Relaxed structures: Zr2AgS4

In Zr2AgS4, one Zr atom in 8 was replaced by Sc, Hf or Ta. All runs used one cell of 28 atoms, in which the atoms and the lattice relaxed.

Zr2AgS4 (I41/amd), relaxed in HSE06 (our DFT code):
{"group": "I4_1/amd", "origin": 2, "cell": {"a": 7.556, "c": 10.776}, "sites": [["Ag", "4a", 0, 0.25, 0.875], ["S", "16h", 0, 0.017, 0.2609], ["Zr", "8d", 0, 0, 0.5]]}

Zr2AgS4 (I41/amd), relaxed in AM05 (SIESTA):
{"group": "I4_1/amd", "origin": 2, "cell": {"a": 7.495, "c": 10.643}, "sites": [["Ag", "4a", 0, 0.25, 0.875], ["S", "16h", 0, 0.0158, 0.259], ["Zr", "8d", 0, 0, 0.5]]}

Sc substituting for Zr in Zr2AgS4 (I41/amd), 1 in 8, relaxed in r2SCAN (our DFT code):
{"group": "P2/m", "cell": {"a": 7.6, "b": 7.562, "c": 10.734, "beta": 90.49}, "sites": [["Ag", "2m", 0.2475, 0, 0.8724], ["Ag", "2n", 0.2458, 0.5, 0.6227], ["S", "2m", 0.0215, 0, 0.2588], ["S", "2m", 0.4848, 0, 0.2585], ["S", "2n", 0.0186, 0.5, 0.2413], ["S", "2n", 0.4851, 0.5, 0.2409], ["S", "4o", 0.2504, 0.267, 0.0084], ["S", "4o", 0.251, 0.2313, 0.4896], ["Sc", "1c", 0, 0, 0.5], ["Zr", "1b", 0, 0.5, 0], ["Zr", "1e", 0.5, 0.5, 0], ["Zr", "1g", 0.5, 0, 0.5], ["Zr", "4o", 0.2513, 0.25, 0.2493]]}

Sc substituting for Zr in Zr2AgS4 (I41/amd), 1 in 8, relaxed in PBEsol (our DFT code):
{"group": "P2/m", "cell": {"a": 7.506, "b": 7.461, "c": 10.601, "beta": 90.57}, "sites": [["Ag", "2m", 0.2474, 0, 0.872], ["Ag", "2n", 0.2449, 0.5, 0.6226], ["S", "2m", 0.0201, 0, 0.258], ["S", "2m", 0.4871, 0, 0.2575], ["S", "2n", 0.0165, 0.5, 0.2423], ["S", "2n", 0.4881, 0.5, 0.242], ["S", "4o", 0.2503, 0.2648, 0.007], ["S", "4o", 0.2508, 0.2332, 0.4903], ["Sc", "1c", 0, 0, 0.5], ["Zr", "1b", 0, 0.5, 0], ["Zr", "1e", 0.5, 0.5, 0], ["Zr", "1g", 0.5, 0, 0.5], ["Zr", "4o", 0.2518, 0.2504, 0.2489]]}

Sc substituting for Zr in Zr2AgS4 (I41/amd), 1 in 8, relaxed in HSE06 (our DFT code):
{"group": "P2/m", "cell": {"a": 7.601, "b": 7.565, "c": 10.726, "beta": 90.59}, "sites": [["Ag", "2m", 0.2477, 0, 0.8717], ["Ag", "2n", 0.2454, 0.5, 0.6216], ["S", "2m", 0.0235, 0, 0.259], ["S", "2m", 0.4835, 0, 0.2594], ["S", "2n", 0.0207, 0.5, 0.2412], ["S", "2n", 0.4835, 0.5, 0.2406], ["S", "4o", 0.2504, 0.2686, 0.0082], ["S", "4o", 0.2514, 0.2297, 0.4884], ["Sc", "1c", 0, 0, 0.5], ["Zr", "1b", 0, 0.5, 0], ["Zr", "1e", 0.5, 0.5, 0], ["Zr", "1g", 0.5, 0, 0.5], ["Zr", "4o", 0.2512, 0.2507, 0.2475]]}

Sc substituting for Zr in Zr2AgS4 (I41/amd), 1 in 8, relaxed in AM05 (SIESTA):
{"group": "P2/m", "cell": {"a": 7.526, "b": 7.485, "c": 10.625, "beta": 90.55}, "sites": [["Ag", "2m", 0.2471, 0, 0.8723], ["Ag", "2n", 0.2451, 0.5, 0.6225], ["S", "2m", 0.0217, 0, 0.2585], ["S", "2m", 0.4859, 0, 0.258], ["S", "2n", 0.0181, 0.5, 0.2417], ["S", "2n", 0.4866, 0.5, 0.2414], ["S", "4o", 0.2503, 0.2663, 0.0078], ["S", "4o", 0.251, 0.2318, 0.4897], ["Sc", "1c", 0, 0, 0.5], ["Zr", "1b", 0, 0.5, 0], ["Zr", "1e", 0.5, 0.5, 0], ["Zr", "1g", 0.5, 0, 0.5], ["Zr", "4o", 0.2519, 0.2502, 0.2491]]}

Hf substituting for Zr in Zr2AgS4 (I41/amd), 1 in 8, relaxed in r2SCAN (our DFT code):
{"group": "P2/m", "cell": {"a": 7.569, "b": 7.559, "c": 10.741, "beta": 90.04}, "sites": [["Ag", "2m", 0.249, 0, 0.8731], ["Ag", "2n", 0.2482, 0.5, 0.624], ["Hf", "1c", 0, 0, 0.5], ["S", "2m", 0.0161, 0, 0.2624], ["S", "2m", 0.4836, 0, 0.2597], ["S", "2n", 0.0168, 0.5, 0.2408], ["S", "2n", 0.4845, 0.5, 0.2416], ["S", "4o", 0.2469, 0.2313, 0.4912], ["S", "4o", 0.25, 0.2657, 0.0088], ["Zr", "1b", 0, 0.5, 0], ["Zr", "1e", 0.5, 0.5, 0], ["Zr", "1g", 0.5, 0, 0.5], ["Zr", "4o", 0.2509, 0.2516, 0.2481]]}

Hf substituting for Zr in Zr2AgS4 (I41/amd), 1 in 8, relaxed in PBEsol (our DFT code):
{"group": "P2/m", "cell": {"a": 7.477, "b": 7.463, "c": 10.608, "beta": 90.08}, "sites": [["Ag", "2m", 0.2488, 0, 0.8729], ["Ag", "2n", 0.2479, 0.5, 0.6238], ["Hf", "1c", 0, 0, 0.5], ["S", "2m", 0.0147, 0, 0.2609], ["S", "2m", 0.4858, 0, 0.2586], ["S", "2n", 0.0149, 0.5, 0.2418], ["S", "2n", 0.4871, 0.5, 0.2425], ["S", "4o", 0.2474, 0.2336, 0.4918], ["S", "4o", 0.25, 0.2637, 0.0075], ["Zr", "1b", 0, 0.5, 0], ["Zr", "1e", 0.5, 0.5, 0], ["Zr", "1g", 0.5, 0, 0.5], ["Zr", "4o", 0.2512, 0.2517, 0.2479]]}

Hf substituting for Zr in Zr2AgS4 (I41/amd), 1 in 8, relaxed in HSE06 (our DFT code):
{"group": "P2/m", "cell": {"a": 7.572, "b": 7.546, "c": 10.753, "beta": 90.09}, "sites": [["Ag", "2m", 0.2493, 0, 0.872], ["Ag", "2n", 0.2478, 0.5, 0.6239], ["Hf", "1c", 0, 0, 0.5], ["S", "2m", 0.0178, 0, 0.2629], ["S", "2m", 0.4826, 0, 0.261], ["S", "2n", 0.018, 0.5, 0.2399], ["S", "2n", 0.4839, 0.5, 0.2405], ["S", "4o", 0.2477, 0.2307, 0.4897], ["S", "4o", 0.25, 0.2667, 0.0093], ["Zr", "1b", 0, 0.5, 0], ["Zr", "1e", 0.5, 0.5, 0], ["Zr", "1g", 0.5, 0, 0.5], ["Zr", "4o", 0.2512, 0.2526, 0.2467]]}

Hf substituting for Zr in Zr2AgS4 (I41/amd), 1 in 8, relaxed in AM05 (SIESTA):
{"group": "P2/m", "cell": {"a": 7.494, "b": 7.482, "c": 10.637, "beta": 90.06}, "sites": [["Ag", "2m", 0.2486, 0, 0.873], ["Ag", "2n", 0.2479, 0.5, 0.6237], ["Hf", "1c", 0, 0, 0.5], ["S", "2m", 0.016, 0, 0.2621], ["S", "2m", 0.4845, 0, 0.2594], ["S", "2n", 0.0163, 0.5, 0.2411], ["S", "2n", 0.4857, 0.5, 0.2418], ["S", "4o", 0.247, 0.232, 0.4913], ["S", "4o", 0.25, 0.265, 0.0085], ["Zr", "1b", 0, 0.5, 0], ["Zr", "1e", 0.5, 0.5, 0], ["Zr", "1g", 0.5, 0, 0.5], ["Zr", "4o", 0.2512, 0.2516, 0.2482]]}

Ta substituting for Zr in Zr2AgS4 (I41/amd), 1 in 8, relaxed in r2SCAN (our DFT code):
{"group": "P2/m", "cell": {"a": 7.493, "b": 7.605, "c": 10.65, "beta": 92.34}, "sites": [["Ag", "2m", 0.2469, 0, 0.8813], ["Ag", "2n", 0.2221, 0.5, 0.6247], ["S", "2m", 0.0279, 0, 0.2581], ["S", "2m", 0.4991, 0, 0.7366], ["S", "2n", 0.0346, 0.5, 0.2422], ["S", "2n", 0.4958, 0.5, 0.2429], ["S", "4o", 0.2512, 0.2676, 0.0128], ["S", "4o", 0.2572, 0.2289, 0.4993], ["Ta", "1g", 0.5, 0, 0.5], ["Zr", "1b", 0, 0.5, 0], ["Zr", "1c", 0, 0, 0.5], ["Zr", "1e", 0.5, 0.5, 0], ["Zr", "4o", 0.269, 0.2423, 0.2626]]}

Ta substituting for Zr in Zr2AgS4 (I41/amd), 1 in 8, relaxed in PBEsol (our DFT code):
{"group": "P2/m", "cell": {"a": 7.401, "b": 7.508, "c": 10.527, "beta": 92.16}, "sites": [["Ag", "2m", 0.2465, 0, 0.881], ["Ag", "2n", 0.2254, 0.5, 0.6255], ["S", "2m", 0.025, 0, 0.2572], ["S", "2m", 0.4971, 0, 0.7374], ["S", "2n", 0.0322, 0.5, 0.2433], ["S", "2n", 0.4962, 0.5, 0.2433], ["S", "4o", 0.251, 0.2652, 0.0124], ["S", "4o", 0.2572, 0.231, 0.5006], ["Ta", "1g", 0.5, 0, 0.5], ["Zr", "1b", 0, 0.5, 0], ["Zr", "1c", 0, 0, 0.5], ["Zr", "1e", 0.5, 0.5, 0], ["Zr", "4o", 0.2673, 0.2425, 0.2619]]}

Ta substituting for Zr in Zr2AgS4 (I41/amd), 1 in 8, relaxed in HSE06 (our DFT code):
{"group": "P2/m", "cell": {"a": 7.504, "b": 7.6, "c": 10.616, "beta": 93.24}, "sites": [["Ag", "2m", 0.2443, 0, 0.8835], ["Ag", "2n", 0.2127, 0.5, 0.6292], ["S", "2m", 0.0337, 0, 0.2587], ["S", "2m", 0.4943, 0, 0.7387], ["S", "2n", 0.0442, 0.5, 0.2416], ["S", "2n", 0.4972, 0.5, 0.2432], ["S", "4o", 0.2517, 0.2701, 0.0147], ["S", "4o", 0.2564, 0.2287, 0.5028], ["Ta", "1g", 0.5, 0, 0.5], ["Zr", "1b", 0, 0.5, 0], ["Zr", "1c", 0, 0, 0.5], ["Zr", "1e", 0.5, 0.5, 0], ["Zr", "4o", 0.2766, 0.2381, 0.2693]]}

Ta substituting for Zr in Zr2AgS4 (I41/amd), 1 in 8, relaxed in AM05 (SIESTA):
{"group": "P2/m", "cell": {"a": 7.414, "b": 7.527, "c": 10.564, "beta": 92.19}, "sites": [["Ag", "2m", 0.247, 0, 0.881], ["Ag", "2n", 0.2246, 0.5, 0.625], ["S", "2m", 0.0265, 0, 0.258], ["S", "2m", 0.4983, 0, 0.7361], ["S", "2n", 0.0333, 0.5, 0.2424], ["S", "2n", 0.4956, 0.5, 0.2425], ["S", "4o", 0.251, 0.2664, 0.0132], ["S", "4o", 0.2577, 0.2295, 0.4996], ["Ta", "1g", 0.5, 0, 0.5], ["Zr", "1b", 0, 0.5, 0], ["Zr", "1c", 0, 0, 0.5], ["Zr", "1e", 0.5, 0.5, 0], ["Zr", "4o", 0.2673, 0.2431, 0.2616]]}
